Relaxed structures: P63/mmc Er(10-11) on Pmmn TaNi3(100)

3 cells of Er(10-11) on 3 of TaNi3(100), with [11-2-3] along [01-1]; the film is strained by +4.9% and −4.2% in the plane and −0.3% along its normal. The learned potential PET-MAD placed the film on the substrate, for up to three pairs of terminations. DFT then relaxed up to 6 Å on each side of the interface, with the rest of the substrate held and the rest of the film rigid, and the same atoms of each slab alone.

The interface (Er30Ni54Ta18), relaxed in r2SCAN+rVV10:
102
Lattice="4.4928 5.0429 0 -8.9857 5.0429 0 0 0 38.4" pbc="T T F"
Ni -0.765 2.522 7.074
Ni -2.973 3.746 7.081
Ni 1.52 3.746 7.081
Ta -5.178 5.044 7.143
Ta -0.685 5.044 7.143
Ta 3.808 5.044 7.143
Ni -7.466 6.343 7.083
Ni -2.973 6.343 7.083
Ni 1.52 6.343 7.083
Ni -5.258 7.565 7.074
Ni -0.765 7.565 7.074
Ni -2.973 8.789 7.081
Ta -3.818 2.523 9.132
Ta 0.674 2.523 9.132
Ni -6.023 3.787 9.149
Ni -1.53 3.787 9.149
Ni 2.963 3.787 9.149
Ni -8.197 5.044 9.142
Ni -3.704 5.044 9.142
Ni 0.789 5.044 9.142
Ta -3.818 7.566 9.132
Ni -1.529 1.256 9.15
Ni -6.022 6.299 9.15
Ni -1.529 6.299 9.15
Ni -0.812 2.522 11.241
Ni -2.958 3.786 11.237
Ni 1.534 3.786 11.237
Ta -5.172 5.044 11.246
Ta -0.679 5.044 11.246
Ta 3.814 5.044 11.246
Ni -7.451 6.3 11.237
Ni -2.958 6.3 11.237
Ni 1.535 6.3 11.237
Ni -5.305 7.565 11.241
Ni -0.812 7.565 11.241
Ni -2.958 8.829 11.237
Ni -1.549 1.272 13.344
Ta -3.832 2.518 13.342
Ta 0.671 2.528 13.334
Ni -6.036 3.769 13.343
Ni -1.536 3.784 13.342
Ni 2.948 3.771 13.349
Ni -8.178 5.044 13.336
Ni -3.693 5.044 13.334
Ni -6.031 6.311 13.34
Ta -3.831 7.562 13.342
Ni 0.811 5.043 13.352
Ni -1.538 6.305 13.351
Ni -0.78 2.512 15.416
Ni -2.959 3.772 15.384
Ta -5.188 5.042 15.428
Ta 3.789 5.04 15.409
Ni -7.427 6.318 15.416
Ni -2.943 6.321 15.42
Ni -2.942 8.809 15.426
Ni 1.541 3.792 15.475
Ta -0.662 5.06 15.456
Ni 1.54 6.304 15.479
Ni -5.291 7.567 15.496
Ni -0.801 7.566 15.493
Ni -8.166 5.042 17.347
Ni -1.545 3.756 17.426
Ni -3.643 5.041 17.365
Ta -3.796 2.535 17.511
Ta 0.712 2.504 17.485
Ta -3.778 7.562 17.544
Ni -1.469 1.247 17.594
Ni 3.018 3.867 17.647
Ni -6.014 3.809 17.689
Ni 0.79 5.024 17.664
Ni -1.517 6.231 17.666
Ni -6.012 6.281 17.67
Er -8.185 4.934 19.849
Er -4.294 5.175 19.764
Er -0.868 3.984 19.852
Er 1.913 6.039 20.05
Er -1.447 7.348 20.049
Er -6.303 7.791 19.998
Er -0.191 1.905 22.541
Er -3.337 3.431 22.517
Er -6.247 5.26 22.706
Er -3.462 7.183 22.793
Er -0.444 5.412 22.947
Er 2.618 3.932 23.009
Er 1.938 6.376 25.213
Er -1.057 8.057 25.213
Er -4.053 9.738 25.213
Er 0.342 3.205 25.627
Er -2.653 4.886 25.627
Er -5.648 6.567 25.627
Er 2.704 4.121 28.032
Er -0.291 5.802 28.032
Er -3.287 7.483 28.032
Er -1.864 2.65 28.463
Er -4.859 4.331 28.463
Er -7.854 6.012 28.463
Er 0.477 3.591 30.719
Er -2.518 5.272 30.719
Er -5.513 6.953 30.719
Er 3.452 5.457 31.079
Er 0.457 7.138 31.079
Er -2.539 8.819 31.079

The strained slab of P63/mmc Er(10-11) alone (Er30), relaxed in r2SCAN+rVV10:
30
Lattice="4.4928 5.0429 0 -8.9857 5.0429 0 0 0 25.6" pbc="T T F"
Er 1.867 2.553 7.396
Er -1.131 4.231 7.392
Er -4.125 5.912 7.39
Er 1.79 6.017 7.692
Er -1.204 7.697 7.693
Er -4.199 9.379 7.691
Er -0.353 1.907 9.886
Er -3.349 3.587 9.888
Er -6.345 5.268 9.886
Er 2.564 3.839 10.325
Er -0.433 5.518 10.323
Er -3.429 7.199 10.322
Er 1.936 6.42 12.602
Er -1.059 8.101 12.602
Er -4.054 9.782 12.602
Er 0.341 3.25 13.017
Er -2.655 4.931 13.017
Er -5.65 6.612 13.017
Er 2.702 4.166 15.422
Er -0.293 5.847 15.422
Er -3.288 7.528 15.422
Er -1.865 2.695 15.853
Er -4.861 4.376 15.853
Er -7.856 6.057 15.853
Er 0.476 3.636 18.109
Er -2.519 5.317 18.109
Er -5.515 6.998 18.109
Er 3.45 5.501 18.469
Er 0.455 7.182 18.469
Er -2.54 8.863 18.469
